Relaxed point defects in CsMgBr3 (P63/mmc)

Each is one defect in a periodic cell, named by the atoms that it adds and removes. Nearby atoms may have rearranged, and its site needn't be the most stable one. Unless it was free, the lattice is the bulk crystal's, which may come from another functional.

Se in place of one Br atom (Br29Cs10Mg10Se, charge -1), relaxed in r2SCAN+rVV10:
50
Lattice="3.7748 -6.5381 6.4474 11.3243 6.5381 0 0 13.0762 6.4474" pbc="T T T"
Mg 0.016 0.134 0.064
Cs 3.648 2.137 1.617
Br 9.46 5.396 1.607
Br 5.6 5.484 1.598
Se 11.332 8.672 1.604
Mg 7.547 -0.007 3.228
Mg 3.785 6.562 3.21
Mg 11.334 6.678 3.153
Cs 11.328 10.807 4.63
Br 7.561 -2.118 4.844
Br 5.715 1.067 4.83
Br 9.396 1.074 4.826
Br 3.786 4.417 4.798
Cs 7.578 4.37 4.785
Br 11.317 4.462 4.819
Br 1.931 7.594 4.823
Br 5.615 7.607 4.824
Br 7.542 10.955 4.847
Br 9.395 14.137 4.85
Br 1.876 1.05 4.922
Br 9.447 7.599 4.915
Cs 3.757 10.903 4.871
Cs 3.752 -2.257 5
Mg 7.561 0.025 6.435
Mg 3.774 6.518 6.424
Mg 11.314 6.544 6.444
Mg 7.552 13.068 6.453
Br 5.731 -0.998 8.042
Br 7.585 2.139 8.05
Cs 11.456 2.157 8.031
Br 5.612 5.438 8.017
Br 3.791 8.622 8.021
Br 13.269 11.989 8.019
Cs 3.766 2.186 8.056
Br 9.494 5.463 8.089
Br 13.137 5.521 8.09
Cs 7.551 8.703 8.06
Br 11.298 8.671 8.091
Br 1.872 11.931 8.057
Br 5.728 12.001 8.066
Br 9.387 12.022 8.067
Br 7.524 15.174 8.061
Cs 11.335 15.272 8.066
Mg 3.777 6.512 9.66
Mg 11.313 6.551 9.687
Br 5.651 7.583 11.179
Br 13.233 14.117 11.184
Br 3.78 4.441 11.292
Br 9.485 7.61 11.302
Cs 11.35 10.907 11.329

Se in place of one Br atom (Br29Cs10Mg10Se, charge +1), loosely relaxed in r2SCAN+rVV10:
50
Lattice="3.7748 -6.5381 6.4474 11.3243 6.5381 0 0 13.0762 6.4474" pbc="T T T"
Br 2.02 -0.34 1.589
Se 0.702 1.682 1.619
Cs 4.16 2.451 1.608
Br 9.605 5.477 1.617
Br 5.683 5.628 1.601
Mg 7.541 0.011 3.232
Mg 3.75 6.573 3.203
Mg 11.148 6.551 3.442
Cs 3.759 10.915 4.684
Br 7.554 -2.103 4.849
Br 5.703 1.094 4.818
Br 9.373 1.089 4.821
Br 13.165 1.131 4.785
Br 3.751 4.449 4.799
Br 11.341 4.405 4.823
Br 1.886 7.619 4.787
Br 5.566 7.646 4.816
Cs 3.841 -2.138 4.868
Cs 7.508 4.379 4.889
Br 9.426 7.644 4.916
Br 7.513 10.922 4.879
Br 9.378 14.096 4.853
Br 1.818 1.013 4.995
Cs 11.33 10.901 4.972
Mg 7.547 0.04 6.427
Mg 3.719 6.587 6.389
Mg 11.349 6.486 6.547
Mg 7.525 13.052 6.459
Br 5.722 -1.073 8.03
Cs 3.752 2.156 8.048
Br 7.49 2.151 8.034
Br 5.549 5.524 7.986
Br 3.64 8.75 7.992
Br 13.233 12.012 8.034
Br 7.662 15.195 8.047
Cs 11.265 15.158 7.991
Cs 11.227 2.194 8.098
Br 13.178 5.321 8.127
Br 9.481 5.454 8.069
Br 11.343 8.59 8.133
Cs 7.494 8.722 8.089
Br 5.662 12.047 8.087
Br 9.341 11.963 8.077
Mg 3.722 6.589 9.566
Mg 11.323 6.479 9.727
Br 5.536 7.615 11.121
Cs 11.291 10.866 11.21
Br 3.757 4.439 11.266
Br 9.467 7.578 11.305
Mg 14.904 13.099 12.682

Se in place of one Br atom (Br29Cs10Mg10Se, charge +3), loosely relaxed in r2SCAN+rVV10:
50
Lattice="3.7748 -6.5381 6.4474 11.3243 6.5381 0 0 13.0762 6.4474" pbc="T T T"
Br 1.719 -0.832 1.589
Cs 4.103 1.933 1.681
Br 5.287 5.309 1.689
Br 9.423 5.633 1.652
Mg 11.251 6.375 3.327
Mg 3.891 6.61 3.465
Cs 3.837 -1.776 4.168
Br 9.443 7.7 4.686
Br 7.615 11.03 4.729
Br 9.417 14.13 4.683
Br 7.569 -2.079 4.772
Br 1.73 1.11 4.777
Br 5.805 1.085 4.82
Br 9.497 1.079 4.833
Cs 7.521 4.361 4.913
Br 11.33 4.421 4.927
Br 1.93 7.597 4.861
Cs 3.787 10.953 4.866
Br 3.757 4.48 4.979
Br 5.646 7.677 4.964
Cs 11.374 10.949 5.111
Br 13.302 1.36 5.163
Mg 7.675 0.005 6.297
Mg 11.119 6.635 6.318
Mg 7.711 13.113 6.415
Mg 11.216 19.474 6.425
Mg 3.766 6.618 6.577
Se 3.716 -3.518 7.025
Br 5.901 11.988 7.924
Br 5.46 -2.148 7.994
Br 9.623 5.42 8.044
Br 11.478 8.512 8.024
Cs 7.643 8.779 8.039
Br 9.524 12.036 8.03
Br 7.695 15.226 8.028
Cs 11.34 15.331 7.996
Br 7.27 1.87 8.081
Cs 3.748 2.369 8.104
Br 3.761 8.788 8.112
Cs 10.892 1.929 8.153
Br 13.363 4.278 8.183
Br 5.665 5.659 8.219
Br 13.271 12.194 8.247
Mg 7.689 13.093 9.606
Mg 3.814 6.74 9.739
Mg 11.113 6.661 9.79
Br 3.768 4.514 11.238
Br 9.434 7.689 11.341
Cs 11.333 10.904 11.268
Br 5.482 7.9 11.577

Se in place of one Br atom (Br29Cs10Mg10Se, charge +2, atomic moments summing to 0.7 μB), loosely relaxed in r2SCAN+rVV10:
50
Lattice="3.7748 -6.5381 6.4474 11.3243 6.5381 0 0 13.0762 6.4474" pbc="T T T"
Br 1.753 -0.953 1.603
Br 5.527 5.435 1.642
Cs 3.894 2.246 1.69
Br 9.451 5.582 1.652
Mg 7.564 0.045 3.231
Mg 11.274 6.367 3.299
Mg 3.715 6.546 3.27
Cs 3.803 -1.825 4.383
Br 1.692 1.181 4.705
Br 9.403 7.658 4.701
Br 7.604 11.04 4.745
Br 7.478 -2.08 4.821
Br 5.721 1.155 4.819
Cs 3.792 10.89 4.85
Br 9.376 14.155 4.759
Br 9.373 1.077 4.862
Br 13.285 1.176 4.93
Cs 7.489 4.369 4.867
Br 3.757 4.464 4.932
Br 5.585 7.628 4.856
Br 1.927 7.656 4.897
Br 11.402 4.444 5.005
Cs 11.407 11.037 5.177
Mg 11.106 6.701 6.306
Mg 11.234 19.407 6.419
Mg 7.487 0 6.459
Mg 3.78 6.608 6.493
Mg 7.61 13.128 6.457
Se 4.011 -4.059 7.011
Cs 10.958 1.999 8.05
Br 11.561 8.524 8.036
Cs 7.528 8.805 8.016
Br 5.749 12.085 7.974
Cs 11.311 15.247 8.038
Br 5.659 -1.026 8.095
Br 7.457 2.129 8.079
Cs 3.888 2.301 8.082
Br 9.644 5.493 8.058
Br 5.663 5.611 8.147
Br 3.767 8.739 8.112
Br 9.4 12.016 8.08
Br 7.622 15.233 8.052
Br 13.267 12.098 8.158
Br 13.849 3.756 8.373
Mg 3.782 6.618 9.684
Mg 11.126 6.687 9.814
Br 3.739 4.412 11.236
Br 9.4 7.696 11.343
Cs 11.251 10.943 11.312
Br 5.584 7.648 11.429
